Relaxed crystal structures

Sc2RuCd (Fm-3m), relaxed in r2SCAN+rVV10:
{"group": "Fm-3m", "cell": {"a": 6.657}, "sites": [["Sc", "8c", 0.25, 0.25, 0.25], ["Cd", "4a", 0, 0, 0], ["Ru", "4b", 0.5, 0.5, 0.5]]}

Nb5CdGa3 (P63/mcm), relaxed in r2SCAN+rVV10:
{"group": "P6_3/mcm", "cell": {"a": 8.034, "c": 5.457}, "sites": [["Nb", "4d", "1/3", "2/3", 0], ["Nb", "6g", 0.3044, 0, 0.25], ["Ga", "6g", 0.6324, 0, 0.25], ["Cd", "2b", 0, 0, 0]]}

Nb5ZnGa3 (P63/mcm), no spin, relaxed in r2SCAN+rVV10:
{"group": "P6_3/mcm", "cell": {"a": 7.917, "c": 5.403}, "sites": [["Nb", "4d", "1/3", "2/3", 0], ["Nb", "6g", 0.281, 0, 0.25], ["Ga", "6g", 0.6201, 0, 0.25], ["Zn", "2b", 0, 0, 0]]}

Ti3Nb3CdGa (R3), relaxed in r2SCAN+rVV10:
{"group": "R3", "cell": {"a": 7.272, "c": 9.004}, "sites": [["Cd", "3a", 0, 0, 0], ["Ga", "3a", 0, 0, 0.5109], ["Nb", "9b", 0.0028, 0.7593, 0.2589], ["Ti", "9b", 0.3324, 0.9206, 0.4235]]}

Sc2OsCd (P4/mmm), relaxed in r2SCAN+rVV10:
{"group": "P4/mmm", "cell": {"a": 3.263, "c": 7.123}, "sites": [["Sc", "2g", 0, 0, 0.213], ["Os", "1c", 0.5, 0.5, 0], ["Cd", "1d", 0.5, 0.5, 0.5]]}

Li2IrPtCdAl3 (Pmm2), relaxed in r2SCAN+rVV10:
{"group": "Pmm2", "cell": {"a": 4.274, "b": 4.3, "c": 6.284}, "sites": [["Ir", "1a", 0, 0, 0.985], ["Li", "1a", 0, 0, 0.5142], ["Pt", "1d", 0.5, 0.5, 0.5353], ["Li", "1d", 0.5, 0.5, 1.0033], ["Cd", "1b", 0, 0.5, 0.2584], ["Al", "1b", 0, 0.5, 0.7666], ["Al", "1c", 0.5, 0, 0.2473], ["Al", "1c", 0.5, 0, 0.765]]}

Sc2OsCd (Pm-3m), relaxed in r2SCAN+rVV10:
{"group": "Pm-3m", "cell": {"a": 6.68}, "sites": [["Sc", "8g", 0.2346, 0.2346, 0.2346], ["Os", "1a", 0, 0, 0], ["Os", "3d", 0.5, 0, 0], ["Cd", "3c", 0, 0.5, 0.5], ["Cd", "1b", 0.5, 0.5, 0.5]]}

Sc2RuCd (Pm-3m), relaxed in r2SCAN+rVV10:
{"group": "Pm-3m", "cell": {"a": 6.68}, "sites": [["Sc", "8g", 0.2344, 0.2344, 0.2344], ["Ru", "1a", 0, 0, 0], ["Ru", "3d", 0.5, 0, 0], ["Cd", "3c", 0, 0.5, 0.5], ["Cd", "1b", 0.5, 0.5, 0.5]]}

Sc8FeRu3Cd4 (Pm-3m), relaxed in r2SCAN:
{"group": "Pm-3m", "cell": {"a": 6.689}, "sites": [["Sc", "8g", 0.2324, 0.2324, 0.2324], ["Fe", "1a", 0, 0, 0], ["Ru", "3d", 0.5, 0, 0], ["Cd", "3c", 0, 0.5, 0.5], ["Cd", "1b", 0.5, 0.5, 0.5]]}

Sc4Ru2CdZn (P4/mmm), relaxed in r2SCAN+rVV10:
{"group": "P4/mmm", "cell": {"a": 6.624, "c": 6.544}, "sites": [["Sc", "8r", 0.2349, 0.2349, 0.2412], ["Ru", "1a", 0, 0, 0], ["Ru", "1b", 0, 0, 0.5], ["Ru", "2f", 0, 0.5, 0], ["Zn", "2e", 0, 0.5, 0.5], ["Cd", "1c", 0.5, 0.5, 0], ["Cd", "1d", 0.5, 0.5, 0.5]]}

Sc4RuIrCuCd (P4/mmm), relaxed in r2SCAN+rVV10:
{"group": "P4/mmm", "cell": {"a": 6.563, "c": 6.554}, "sites": [["Sc", "8r", 0.2382, 0.2382, 0.2463], ["Ir", "1a", 0, 0, 0], ["Ir", "1b", 0, 0, 0.5], ["Ru", "2f", 0, 0.5, 0], ["Cu", "2e", 0, 0.5, 0.5], ["Cd", "1c", 0.5, 0.5, 0], ["Cd", "1d", 0.5, 0.5, 0.5]]}

Sc3ZrRu2CuCd (C2/m), relaxed in r2SCAN+rVV10:
{"group": "C2/m", "cell": {"a": 9.351, "b": 9.304, "c": 6.535, "beta": 90.05}, "sites": [["Sc", "4i", 0.2377, 0, 0.7519], ["Sc", "8j", 0.0028, 0.2385, 0.7535], ["Zr", "4i", 0.2333, 0, 0.2436], ["Ru", "2a", 0, 0, 0], ["Ru", "2c", 0, 0, 0.5], ["Ru", "4e", 0.25, 0.25, 0], ["Cu", "4f", 0.25, 0.25, 0.5], ["Cd", "2b", 0, 0.5, 0], ["Cd", "2d", 0, 0.5, 0.5]]}

Lu2RuCd (Pm-3m), relaxed in r2SCAN:
{"group": "Pm-3m", "cell": {"a": 6.947}, "sites": [["Lu", "8g", 0.2358, 0.2358, 0.2358], ["Ru", "1a", 0, 0, 0], ["Ru", "3d", 0.5, 0, 0], ["Cd", "3c", 0, 0.5, 0.5], ["Cd", "1b", 0.5, 0.5, 0.5]]}

Sc4TcRuCdAl (P4/mmm), relaxed in r2SCAN:
{"group": "P4/mmm", "cell": {"a": 6.728, "c": 6.552}, "sites": [["Sc", "8r", 0.2331, 0.2331, 0.2379], ["Ru", "1a", 0, 0, 0], ["Ru", "1b", 0, 0, 0.5], ["Tc", "2f", 0, 0.5, 0], ["Al", "2e", 0, 0.5, 0.5], ["Cd", "1c", 0.5, 0.5, 0], ["Cd", "1d", 0.5, 0.5, 0.5]]}

Sc6Zr3Ru4Cd2Zn3 (P-3m1), relaxed in r2SCAN+rVV10:
{"group": "P-3m1", "cell": {"a": 4.688, "c": 17.242}, "sites": [["Zr", "1a", 0, 0, 0], ["Ru", "2d", "1/3", "2/3", 0.0517], ["Zr", "2d", "1/3", "2/3", 0.893], ["Ru", "2c", 0, 0, 0.1594], ["Sc", "2d", "1/3", "2/3", 0.2089], ["Zn", "2d", "1/3", "2/3", 0.7278], ["Sc", "2c", 0, 0, 0.3184], ["Cd", "2d", "1/3", "2/3", 0.3841], ["Sc", "2d", "1/3", "2/3", 0.5573], ["Zn", "1b", 0, 0, 0.5]]}

Sc2RuZn (P4/mmm), relaxed in r2SCAN+rVV10:
{"group": "P4/mmm", "cell": {"a": 3.258, "c": 6.51}, "sites": [["Sc", "2g", 0, 0, 0.2329], ["Ru", "1c", 0.5, 0.5, 0], ["Zn", "1d", 0.5, 0.5, 0.5]]}

Sc24Ru12Cd5Zn7 (P4mm), relaxed in r2SCAN+rVV10:
{"group": "P4mm", "cell": {"a": 6.583, "c": 19.747}, "sites": [["Ru", "1a", 0, 0, 0.0016], ["Ru", "2c", 0.5, 0, 0.0004], ["Ru", "1b", 0.5, 0.5, 0], ["Sc", "4d", 0.2485, 0.2485, 0.0764], ["Zn", "1a", 0, 0, 0.1628], ["Zn", "2c", 0.5, 0, 0.1673], ["Cd", "1b", 0.5, 0.5, 0.1685], ["Sc", "4d", 0.2379, 0.2379, 0.257], ["Ru", "1a", 0, 0, 0.3364], ["Ru", "2c", 0.5, 0, 0.3363], ["Cd", "1b", 0.5, 0.5, 0.3379], ["Sc", "4d", 0.2348, 0.2348, 0.4176], ["Ru", "1a", 0, 0, 0.5041], ["Zn", "2c", 0.5, 0, 0.5037], ["Cd", "1b", 0.5, 0.5, 0.5032], ["Sc", "4d", 0.2353, 0.2353, 0.5899], ["Ru", "1a", 0, 0, 0.67], ["Ru", "2c", 0.5, 0, 0.6704], ["Cd", "1b", 0.5, 0.5, 0.6705], ["Sc", "4d", 0.2348, 0.2348, 0.7507], ["Ru", "1a", 0, 0, 0.8353], ["Zn", "2c", 0.5, 0, 0.8368], ["Cd", "1b", 0.5, 0.5, 0.8367], ["Sc", "4d", 0.2428, 0.2428, 0.9236]]}

Sc3Ni5Cu7Cd3 (P3m1), relaxed in r2SCAN:
{"group": "P3m1", "cell": {"a": 4.893, "c": 11.986}, "sites": [["Sc", "1a", 0, 0, 0.875], ["Sc", "1c", "2/3", "1/3", 0.1879], ["Sc", "1b", "1/3", "2/3", 0.5287], ["Cd", "1a", 0, 0, 0.1148], ["Cd", "1c", "2/3", "1/3", 0.4463], ["Cd", "1b", "1/3", "2/3", 0.7861], ["Ni", "3d", 0.499, 0.501, -0.009], ["Cu", "3d", 0.1666, 0.8334, 0.3216], ["Cu", "3d", 0.8338, 0.1662, 0.6567], ["Ni", "1a", 0, 0, 0.4885], ["Ni", "1b", "1/3", "2/3", 0.1529], ["Cu", "1c", "2/3", "1/3", 0.8246]]}

Hf2Ni3Cu4Cd2Zn (P63mc), relaxed in r2SCAN:
{"group": "P6_3mc", "cell": {"a": 4.919, "c": 15.968}, "sites": [["Hf", "2a", 0, 0, 0.906], ["Cd", "2a", 0, 0, 0.0845], ["Hf", "2b", "1/3", "2/3", 0.1334], ["Cd", "2b", "1/3", "2/3", 0.3296], ["Ni", "6c", 0.5013, 0.4987, -0.0124], ["Cu", "6c", 0.8357, 0.1643, 0.2374], ["Cu", "2b", "1/3", "2/3", 0.6112], ["Zn", "2b", "1/3", "2/3", 0.8637]]}

Hf2Ni3Cu4Cd2Zn (Cmc21), relaxed in r2SCAN+rVV10:
{"group": "Cmc2_1", "cell": {"a": 4.872, "b": 8.422, "c": 16.094}, "sites": [["Hf", "4a", 0, -0.0022, 0.908], ["Cd", "4a", 0, 0.0048, 0.0926], ["Hf", "4a", 0, 0.3401, 0.1468], ["Cd", "4a", 0, 0.3364, 0.3421], ["Ni", "4a", 0, 0.4985, 0], ["Cu", "8b", 0.2506, 0.2486, -0.0022], ["Zn", "4a", 0, 0.8337, 0.2492], ["Cu", "8b", 0.2519, 0.5837, 0.2484], ["Ni", "4a", 0, 0.3291, 0.6219], ["Ni", "4a", 0, 0.3324, 0.8747]]}

Sc3Ni5Cu7Cd3 (P63mc), relaxed in r2SCAN+rVV10:
{"group": "P6_3mc", "cell": {"a": 4.877, "c": 47.674}, "sites": [["Cu", "6c", 0.4993, 0.5007, 0], ["Sc", "2a", 0, 0, 0.9668], ["Cd", "2a", 0, 0, 0.0313], ["Ni", "2b", "1/3", "2/3", 0.5416], ["Cu", "6c", 0.8327, 0.1673, 0.0838], ["Sc", "2b", "1/3", "2/3", 0.0526], ["Cd", "2b", "1/3", "2/3", 0.1163], ["Cu", "2a", 0, 0, 0.1256], ["Ni", "6c", 0.1673, 0.8327, 0.1674], ["Sc", "2b", "1/3", "2/3", 0.6385], ["Cd", "2b", "1/3", "2/3", 0.6985], ["Ni", "2b", "1/3", "2/3", 0.2078], ["Cu", "6c", 0.5001, 0.4999, 0.25], ["Sc", "2a", 0, 0, 0.2169], ["Cd", "2a", 0, 0, 0.2813], ["Ni", "2b", "1/3", "2/3", 0.7918], ["Cu", "6c", 0.8331, 0.1669, 0.3338], ["Sc", "2b", "1/3", "2/3", 0.3017], ["Cd", "2b", "1/3", "2/3", 0.3661], ["Cu", "2a", 0, 0, 0.3758], ["Ni", "6c", 0.1677, 0.8323, 0.4172], ["Sc", "2b", "1/3", "2/3", 0.8884], ["Cd", "2b", "1/3", "2/3", 0.9486], ["Ni", "2b", "1/3", "2/3", 0.4576]]}

Sc3Ni5Cu7Cd3 (P3m1), relaxed in r2SCAN+rVV10:
{"group": "P3m1", "cell": {"a": 4.866, "c": 11.962}, "sites": [["Sc", "1a", 0, 0, 0.884], ["Sc", "1c", "2/3", "1/3", 0.1998], ["Sc", "1b", "1/3", "2/3", 0.5448], ["Cd", "1a", 0, 0, 0.1257], ["Cd", "1c", "2/3", "1/3", 0.4586], ["Cd", "1b", "1/3", "2/3", 0.7992], ["Ni", "3d", 0.499, 0.501, 0.0027], ["Cu", "3d", 0.1669, 0.8331, 0.3335], ["Cu", "3d", 0.8328, 0.1672, 0.6722], ["Cu", "1a", 0, 0, 0.5023], ["Ni", "1b", "1/3", "2/3", 0.1654], ["Ni", "1c", "2/3", "1/3", 0.8394]]}

Sc3Ni5Cu7Cd3 (Amm2), relaxed in r2SCAN+rVV10:
{"group": "Amm2", "cell": {"a": 12.306, "b": 4.819, "c": 8.855}, "sites": [["Sc", "2a", 0, 0, 0], ["Sc", "4c", 0.3343, 0, -0.0064], ["Ni", "2a", 0, 0, 0.3067], ["Cu", "2a", 0, 0, 0.6841], ["Ni", "4c", 0.3338, 0, 0.3022], ["Ni", "4c", 0.3339, 0, 0.682], ["Cd", "2b", 0.5, 0, 0.4911], ["Cd", "4c", 0.1684, 0, 0.4915], ["Cu", "4e", 0.5, 0.2498, 0.2411], ["Cu", "8f", 0.1678, 0.2492, 0.2414]]}
